Relaxed surfaces of Sn3HfO9Ti2B2N2 (P312)

Miller indices refer to the conventional cell with roughly a = 5.1 Å, c = 26.9 Å. A slab's termination, or an adsorbate's site, needn't be the most stable one. Unless it was free, the lattice is the bulk crystal's, which may come from another functional.

A (0001) slab (4 B, 2 Hf, 4 N, 18 O, 6 Sn and 4 Ti atoms), relaxed in r2SCAN with the first 20 atoms held:
38
Lattice="5.1067 0 0 -2.5534 4.4226 0 0 0 37.9844" pbc="T T F"
Sn 0 2.948 11.858
Sn 0 0 14.681
O 3.374 0 15.877
O 0.867 1.501 15.877
O 3.419 2.922 15.877
Hf 2.553 1.474 17.043
Hf 0 2.948 17.043
O 1.733 0 18.21
O 4.24 1.501 18.21
O 1.687 2.922 18.21
Sn 0 0 19.406
Sn 0 2.948 22.228
O 3.46 0.098 23.347
O 0.908 1.377 23.347
O 3.292 2.947 23.347
Ti 0 0 24.335
Ti 2.553 1.474 24.479
O 1.645 0.098 25.468
O 4.199 1.376 25.468
O 1.816 2.949 25.468
Sn 0 2.948 7.499
O 3.461 0.097 8.619
O 0.907 1.376 8.619
O 3.292 2.949 8.619
Ti 2.553 1.474 9.606
Ti 0 0 9.753
O 1.647 0.098 10.74
O 4.198 1.377 10.74
O 1.815 2.947 10.74
Sn 0 2.948 26.586
N 0 0 30.451
N 2.553 0 30.458
B 0 1.474 30.454
B 2.553 1.474 30.457
N -1.277 2.211 30.458
N 1.277 2.211 30.458
B -1.276 3.685 30.454
B 1.276 3.685 30.454

A (11-20) slab (20 B, 10 Hf, 20 N, 90 O, 30 Sn and 20 Ti atoms), relaxed in r2SCAN:
190
Lattice="8.8451 0 0 0 26.8824 0 0 0 27.7672" pbc="T T F"
O 0.935 0.889 7.544
O 7.203 0.9 7.549
O 4.069 1.087 7.458
N 3.462 13.026 7.592
O 1.235 20.171 7.73
O 4.019 20.178 7.735
O 7.05 20.545 7.817
Sn 8.489 25.872 7.847
B 4.692 13.059 7.904
Sn 2.625 18.372 8.055
O 1.24 7.885 8.21
O 4.02 7.877 8.205
O 7.051 8.261 8.305
Sn 8.498 2.29 8.393
Hf 2.585 0.346 8.492
Hf 5.554 0.355 8.498
Sn 2.628 6.089 8.49
Sn 2.624 21.595 8.457
Ti 5.611 19.777 8.678
Ti 8.489 19.775 8.677
B 2.629 13.126 8.808
N 1.241 13.125 8.865
N 5.711 13.142 8.855
Sn 2.628 9.303 8.956
Ti 5.61 7.462 9.142
Ti 8.49 7.464 9.143
B 7.007 13.168 9.214
O 4.071 25.903 9.175
O 7.052 18.528 9.252
O 1.241 25.87 9.385
O 6.897 25.876 9.386
O 4.314 18.449 9.564
O 0.946 18.451 9.564
O 7.052 6.208 9.688
O 0.941 6.119 10.004
O 4.318 6.117 10.003
B 0.628 13.219 10.083
N 3.471 13.228 10.128
O 2.569 1.322 10.215
O 5.564 1.325 10.225
B 4.886 13.238 10.2
N 7.933 13.236 10.166
O 5.483 20.737 10.209
O 8.622 20.74 10.207
O 8.493 1.177 10.312
O 2.629 20.525 10.35
O 5.482 8.397 10.692
O 8.618 8.395 10.695
O 2.629 8.168 10.836
Sn 7.055 17.409 11.05
Sn 4.071 24.719 10.966
Hf 1.143 0.016 11.143
Hf 6.997 0.02 11.147
Ti 1.18 19.444 11.119
Ti 4.081 19.444 11.119
Sn 7.054 21.882 11.185
Sn 4.062 2.414 11.351
N 1.285 13.304 11.399
B 2.742 13.306 11.385
N 5.693 13.319 11.395
B 7.159 13.319 11.434
Sn 7.054 5.046 11.464
Ti 1.183 7.078 11.582
Ti 4.077 7.077 11.583
Sn 7.053 9.494 11.69
O 2.63 18.481 11.936
O 5.525 18.542 12.028
O 8.579 18.545 12.027
O 8.493 25.807 12.016
O 2.606 25.824 12.08
O 5.536 25.82 12.082
O 2.63 6.098 12.383
O 5.525 6.159 12.48
O 8.581 6.159 12.479
B 0.552 13.378 12.632
N 3.491 13.38 12.638
B 4.943 13.383 12.649
N 7.913 13.386 12.644
O 1.044 20.666 12.719
O 4.216 20.663 12.721
O 1.16 1.154 12.936
O 6.984 1.151 12.94
O 7.051 20.701 12.905
O 4.071 1.169 13.065
O 1.041 8.273 13.192
O 4.218 8.274 13.19
O 7.053 8.303 13.377
Sn 2.631 21.83 13.481
Ti 5.567 19.645 13.65
Ti 8.537 19.651 13.651
Sn 2.629 17.442 13.828
Sn 8.495 24.621 13.848
Hf 2.563 0 13.884
Hf 5.578 0 13.884
Sn 8.495 2.261 13.919
Sn 2.629 9.441 13.939
N 1.28 13.441 13.884
B 2.746 13.441 13.884
N 5.7 13.441 13.884
B 7.167 13.441 13.884
Ti 5.567 7.237 14.117
Ti 8.537 7.232 14.116
Sn 2.631 5.052 14.286
O 7.053 18.58 14.39
O 1.041 18.61 14.575
O 4.218 18.608 14.577
O 4.071 25.713 14.703
O 1.16 25.728 14.831
O 6.984 25.731 14.827
O 7.051 6.181 14.862
O 1.044 6.216 15.048
O 4.216 6.219 15.046
B 0.552 13.505 15.136
N 3.491 13.502 15.129
B 4.943 13.499 15.118
N 7.913 13.496 15.123
O 5.525 20.723 15.287
O 8.581 20.723 15.288
O 2.63 20.784 15.384
O 2.606 1.058 15.688
O 5.536 1.062 15.685
O 5.525 8.34 15.739
O 8.579 8.338 15.74
O 8.493 1.075 15.751
O 2.63 8.401 15.832
Sn 7.053 17.389 16.078
Ti 1.183 19.804 16.185
Ti 4.077 19.805 16.184
B 7.159 13.563 16.333
Sn 7.054 21.836 16.303
N 1.285 13.579 16.369
B 2.742 13.576 16.382
N 5.693 13.563 16.372
Sn 4.062 24.468 16.416
Sn 7.054 5 16.582
Ti 1.18 7.438 16.648
Ti 4.081 7.438 16.648
Hf 1.143 26.866 16.624
Hf 6.997 26.862 16.621
Sn 7.055 9.474 16.717
Sn 4.071 2.164 16.801
O 2.629 18.715 16.931
O 5.482 18.485 17.075
O 8.618 18.487 17.072
O 2.629 6.357 17.417
O 5.564 25.557 17.542
O 8.493 25.705 17.455
O 5.483 6.145 17.558
O 8.622 6.142 17.56
B 4.886 13.644 17.567
N 7.933 13.646 17.602
N 3.471 13.654 17.639
O 2.569 25.56 17.552
B 0.628 13.663 17.684
O 0.941 20.764 17.763
O 4.318 20.766 17.764
O 7.052 20.674 18.079
O 0.946 8.432 18.203
O 4.314 8.434 18.203
O 1.241 1.013 18.382
O 6.897 1.006 18.381
O 7.052 8.355 18.515
O 4.071 0.979 18.593
B 7.007 13.715 18.554
Ti 5.61 19.42 18.625
Ti 8.49 19.418 18.624
Sn 2.628 17.58 18.811
N 5.711 13.74 18.912
N 1.241 13.757 18.902
B 2.629 13.757 18.959
Ti 5.611 7.106 19.089
Ti 8.489 7.107 19.09
Sn 2.624 5.288 19.31
Sn 2.628 20.793 19.277
Hf 2.585 26.537 19.275
Hf 5.554 26.527 19.269
Sn 8.498 24.592 19.374
O 7.051 18.622 19.462
O 1.24 18.998 19.557
O 4.02 19.005 19.562
Sn 2.625 8.511 19.712
Sn 8.489 1.01 19.92
B 4.692 13.824 19.863
O 7.05 6.337 19.95
O 1.235 6.711 20.037
O 4.019 6.704 20.032
N 3.462 13.857 20.175
O 0.935 25.994 20.223
O 7.203 25.983 20.218
O 4.069 25.795 20.31

A (0001) slab (4 B, 2 Hf, 4 N, 18 O, 6 Sn and 4 Ti atoms), relaxed in r2SCAN with the first 20 atoms held:
38
Lattice="5.1067 0 0 -2.5534 4.4226 0 0 0 39.0602" pbc="T T F"
Sn 0 0 12.225
Sn 0 2.948 15.047
O 3.46 0.098 16.167
O 0.908 1.377 16.167
O 3.292 2.947 16.167
Ti 0 0 17.154
Ti 2.553 1.474 17.299
O 1.645 0.098 18.288
O 4.199 1.376 18.288
O 1.816 2.949 18.288
Sn 0 2.948 19.406
N 0 0 23.304
N 2.553 0 23.304
B 0 1.475 23.304
B 2.553 1.474 23.304
N -1.277 2.211 23.304
N 1.277 2.211 23.304
B -1.276 3.685 23.304
B 1.276 3.685 23.304
Sn 0 2.948 27.202
Sn 0 0 7.5
O 0.865 1.502 8.696
O -1.686 2.922 8.696
O 0.82 4.421 8.696
Hf 2.553 1.474 9.86
Hf 0 2.948 9.866
O 1.733 0.002 11.03
O 4.239 1.5 11.03
O 1.688 2.921 11.03
O 3.461 0.098 28.32
O 0.908 1.376 28.32
O 3.291 2.948 28.32
Ti 2.553 1.474 29.311
Ti 0 0 29.452
O 1.646 0.098 30.443
O 4.199 1.377 30.443
O 1.815 2.948 30.443
Sn 0 2.948 31.562

A (2-1-13) slab (20 B, 10 Hf, 20 N, 90 O, 30 Sn and 20 Ti atoms), relaxed in r2SCAN with the first 65 atoms held:
190
Lattice="8.8451 0 0 4.4226 27.9525 0 0 0 27.0851" pbc="T T F"
O 5.8 3.714 11.329
O 8.943 3.715 11.327
Sn 7.371 7.079 11.343
Ti 5.897 17.302 11.601
Ti 8.845 17.441 11.641
O 5.923 23.794 11.697
O 8.846 23.807 11.653
O 11.767 23.795 11.697
Sn 4.423 27.426 11.831
O 7.371 16.149 12.04
O 4.521 16.103 12.204
O 10.221 16.103 12.203
Sn 11.794 19.467 12.218
N 4.423 10.827 12.411
B 5.897 10.827 12.411
N 8.845 10.827 12.411
B 10.319 10.827 12.411
Sn 2.948 2.187 12.604
O 1.376 5.552 12.619
O 4.521 5.552 12.619
O 7.371 5.506 12.783
Sn 8.845 22.182 12.992
O 7.344 25.813 13.126
O 10.346 25.813 13.125
Ti 8.845 4.214 13.182
Ti 5.897 4.353 13.221
O 4.423 25.8 13.17
Sn 7.371 14.576 13.479
O 5.8 17.94 13.494
O 8.943 17.94 13.495
O 7.37 3.061 13.621
N 2.211 10.478 13.639
B 3.685 10.477 13.639
N 6.634 10.478 13.639
B 8.108 10.478 13.639
Hf 5.897 24.454 13.639
Hf 11.794 24.454 13.639
O 2.947 17.894 13.657
O 1.377 3.015 13.785
O 4.521 3.015 13.783
Sn 2.948 6.379 13.799
Ti 10.319 16.603 14.057
Ti 4.423 16.741 14.096
O 4.423 23.107 14.108
O 7.344 23.095 14.152
O 10.346 23.095 14.153
Sn 8.845 26.726 14.287
O 2.949 15.45 14.495
O 5.798 15.403 14.659
O 8.943 15.403 14.659
Sn 7.371 18.768 14.674
N 4.423 10.128 14.867
B 5.897 10.128 14.867
N 8.845 10.128 14.867
B 10.32 10.128 14.867
Sn 7.371 1.488 15.06
O 5.798 4.852 15.075
O 8.943 4.853 15.074
O 2.949 4.806 15.238
Sn 4.423 21.482 15.447
Ti 4.423 3.514 15.637
O 5.923 25.113 15.581
O 8.846 25.101 15.625
O 11.767 25.113 15.581
Ti 1.474 3.653 15.677
Sn 2.933 4.536 7.496
O 1.548 6.41 7.592
O 4.348 6.397 7.594
N 4.401 12.352 7.611
N 8.824 12.373 7.617
Sn 8.673 24.535 7.73
O 4.481 27.038 7.734
O 7.375 6.719 7.78
O 7.695 26.476 7.777
B 5.648 12.24 7.957
B 10.071 12.241 7.957
O 10.319 27.5 8.03
Ti 5.931 5.758 8.395
Ti 8.828 5.751 8.408
Sn 7.397 16.949 8.401
O 5.978 18.843 8.475
O 8.786 18.848 8.455
Sn 2.955 7.595 8.629
O 11.797 19.139 8.637
Hf 5.873 25.976 8.581
Hf 11.706 26.297 8.578
O 7.373 4.408 8.656
N 2.226 11.929 8.85
B 3.7 11.956 8.789
B 8.123 11.973 8.794
O 4.62 4.273 8.939
N 6.649 11.948 8.856
O 4.36 24.661 8.942
Sn 4.196 0.034 8.972
O 1.28 4.295 8.956
O 10.352 24.766 9.032
O 7.172 24.374 9.207
Ti 4.402 18.188 9.268
Ti 10.343 18.171 9.261
O 2.953 16.837 9.532
Sn 7.378 20.04 9.493
O 5.703 16.721 9.818
O 9.053 16.747 9.839
N 4.421 11.551 10.024
N 8.844 11.561 10.027
Sn 7.368 2.863 10.1
O 5.798 6.301 10.134
O 8.95 6.318 10.142
B 10.308 11.546 10.058
B 5.885 11.55 10.059
O 2.953 6.123 10.234
Sn 4.441 23.043 10.328
O 5.926 26.578 10.467
O 11.782 26.609 10.547
O 8.827 26.445 10.599
Ti 1.514 4.926 10.742
Ti 4.417 4.852 10.705
Sn 2.945 15.282 10.973
O 4.523 18.727 11.013
O 10.221 18.754 11.009
O 7.377 18.579 11.134
Hf 7.358 25.126 11.116
Hf 10.337 25.15 11.091
O 2.949 3.739 11.197
N 2.218 11.174 11.225
B 3.684 11.183 11.217
N 6.64 11.18 11.226
B 8.107 11.189 11.22
Sn 2.949 13.782 15.743
B 3.669 9.784 16.035
B 8.092 9.787 16.036
O 4.491 17.218 15.959
O 10.257 17.215 15.955
O 2.955 2.375 16.144
N 2.206 9.779 16.066
N 6.629 9.781 16.067
O 7.374 17.207 16.097
Hf 7.359 23.782 16.163
Hf 10.337 23.758 16.189
O 5.799 2.201 16.268
O 8.945 2.227 16.263
Sn 7.368 5.679 16.307
Ti 5.934 16 16.526
Ti 8.847 16.071 16.558
O 11.781 22.297 16.732
O 8.827 22.463 16.68
O 5.926 22.329 16.81
O 4.517 14.532 17.015
O 10.232 14.549 17.023
O 7.378 14.786 16.967
Sn 4.441 25.866 16.951
N 4.434 9.426 17.251
B 5.907 9.41 17.313
N 8.856 9.427 17.252
B 10.33 9.399 17.311
Sn 2.949 17.989 17.257
O 4.629 4.207 17.439
O 1.28 4.232 17.46
O 7.376 4.118 17.747
Sn 2.955 0.916 17.785
Ti 5.92 2.784 18.017
Ti 8.823 2.766 18.009
O 7.173 24.533 18.071
B 3.434 9.146 18.154
B 7.856 9.158 18.157
O 10.353 24.144 18.245
O 5.681 16.507 18.329
O 9.067 16.53 18.344
Sn 8.622 20.92 18.31
O 4.361 24.247 18.336
Sn 7.383 13.19 18.442
N 2.186 9.029 18.496
N 6.608 9.057 18.505
O 7.374 1.815 18.64
O 2.953 16.354 18.605
Hf 11.707 22.612 18.702
Hf 5.873 22.931 18.697
O 1.555 2.111 18.803
O 4.365 2.105 18.823
Ti 4.397 14.995 18.772
Ti 10.362 14.993 18.783
Sn 2.971 4.007 18.875
O 10.317 21.417 19.256
O 2.953 13.998 19.362
O 4.482 21.871 19.546
O 7.694 22.431 19.501
Sn 8.674 24.371 19.549
O 5.979 14.309 19.553
O 8.767 14.328 19.556
Sn 7.359 16.147 19.776

A (10-15) slab (16 B, 8 Hf, 16 N, 72 O, 24 Sn and 16 Ti atoms), relaxed in r2SCAN with the first 63 atoms held:
152
Lattice="5.1067 0 0 2.5534 34.8086 0 0 0 28.7186" pbc="T T F"
Sn 5.107 3.624 11.76
O 6.014 15.129 11.806
O 5.973 24.526 11.808
O 1.815 17.765 11.94
O 6.013 34.12 11.903
B 2.553 8.508 11.959
B 5.107 8.507 11.959
O 6.84 27.281 12.131
O 4.199 1.761 12.264
Ti 2.553 15.955 12.358
Sn 5.107 32.257 12.407
Hf 2.553 25.444 12.528
Ti 5.107 0.012 12.607
Sn 5.107 18.63 12.65
O 3.462 14.317 12.793
O 3.42 23.623 12.906
Sn 5.107 28.205 12.891
N 2.553 7.571 13.098
N 5.107 7.571 13.098
O 3.292 33.121 13.118
O 4.198 16.767 13.153
O 1.645 0.95 13.251
Sn 2.553 12.454 13.297
Sn 2.553 21.746 13.305
O 4.241 26.327 13.29
Ti 5.107 15.13 13.589
B 1.276 7.103 13.667
B 3.83 7.103 13.667
Hf 5.107 24.507 13.667
O 5.844 13.318 14.007
O 1.647 15.955 14.141
O 5.927 22.67 14.064
O 6.015 32.123 14.331
O 6.793 25.425 14.388
O 6.922 34.76 14.465
N 1.277 6.166 14.806
N 3.83 6.166 14.806
Ti 2.553 33.06 14.975
Sn 2.553 0.815 15.175
O 3.461 12.319 15.222
O 3.419 21.716 15.224
O 3.46 31.311 15.319
B 2.553 5.698 15.375
B 5.107 5.698 15.374
O 4.368 14.955 15.356
O 4.286 24.472 15.546
O 4.199 33.76 15.68
Ti 5.107 13.145 15.774
Sn 2.553 29.448 15.822
Hf 5.107 22.634 15.944
Ti 5.107 32.011 16.022
Sn 2.553 15.82 16.066
O 0.908 11.507 16.209
O 5.974 20.813 16.321
Sn 2.553 25.395 16.306
N 2.553 4.762 16.513
N 5.107 4.761 16.513
O 5.845 30.311 16.534
O 1.645 13.958 16.568
Sn 5.107 9.645 16.712
Sn 5.107 18.936 16.72
O 6.794 23.518 16.706
O 6.752 32.949 16.666
O 4.37 5.378 7.492
O 3.597 2.73 7.586
Sn 2.541 6.13 7.79
Ti 4.952 3.798 8.242
O 4.278 20.062 8.286
O 3.494 17.418 8.447
O 3.532 27.68 8.442
O 0.878 2.022 8.454
O 1.681 4.456 8.574
Sn 2.485 20.854 8.664
O 4.276 30.6 8.788
Sn 5.078 0.176 8.992
Ti 2.517 2.659 9.048
Ti 4.855 18.495 9.054
Hf 4.969 28.788 9.152
O 1.592 19.124 9.324
O 5.914 16.587 9.356
O 5.899 26.779 9.398
O 3.288 1.045 9.716
N 1.245 13.027 9.802
N 3.901 13.025 9.833
Sn 5.144 24.853 9.809
O 6.843 29.378 9.802
Sn 2.681 31.216 9.794
O 4.161 3.78 9.866
B 5.13 12.257 9.941
Ti 2.418 17.427 9.907
B 2.563 12.423 9.954
Sn 5.083 14.796 10.047
Hf 2.527 27.428 10.114
N 2.565 10.943 10.343
N 5.118 10.865 10.348
O 3.329 15.883 10.61
O 3.36 25.615 10.613
B 1.299 10.266 10.672
B 3.827 10.269 10.673
O 4.134 18.577 10.68
O 0.903 0.104 10.916
O 1.79 2.743 10.997
O 4.204 28.525 10.951
N 1.284 9.018 11.452
N 3.827 9.019 11.452
Ti 2.538 1.081 11.56
B 1.275 4.216 16.971
B 3.825 4.216 16.973
Ti 2.584 12.263 16.97
Hf 2.564 21.611 17.159
O 3.318 10.529 17.474
O 4.202 13.158 17.55
O 3.36 19.765 17.558
O 3.504 29.374 17.748
N 1.264 3.05 17.844
N 3.809 3.051 17.846
O 4.271 22.487 17.849
O 4.342 32.057 17.81
B 2.533 2.385 18.138
B 5.086 2.417 18.142
Ti 5.164 30.55 18.531
N 2.519 0.994 18.643
O 0.956 9.457 18.597
Sn 2.494 33.11 18.575
B 1.226 0.322 18.743
N 5.072 1.057 18.652
O 6.001 18.6 18.657
B 3.802 0.314 18.78
O 1.824 12.199 18.768
O 1.76 21.467 19.051
O 6.015 28.782 19.061
O 6.816 31.263 19.123
Ti 2.602 10.551 19.393
Ti 2.74 29.425 19.373
Sn 5.114 13.049 19.482
Hf 2.582 19.65 19.571
Sn 5.12 27.083 19.736
Sn 2.492 15.839 19.771
O 3.368 17.696 19.826
O 3.433 8.765 19.868
Sn 5.064 22.229 19.855
O 4.23 11.194 20.016
O 4.097 30.502 20.004
O 3.324 27.857 20.147
Ti 5.275 9.434 20.224
O 4.32 20.284 20.267
Hf 5.25 18.261 20.445
Sn 2.565 7.087 20.621
O 5.944 16.431 20.694
O 1.522 10.487 20.874
O 0.742 7.834 20.951
O 1.568 19.34 21.221
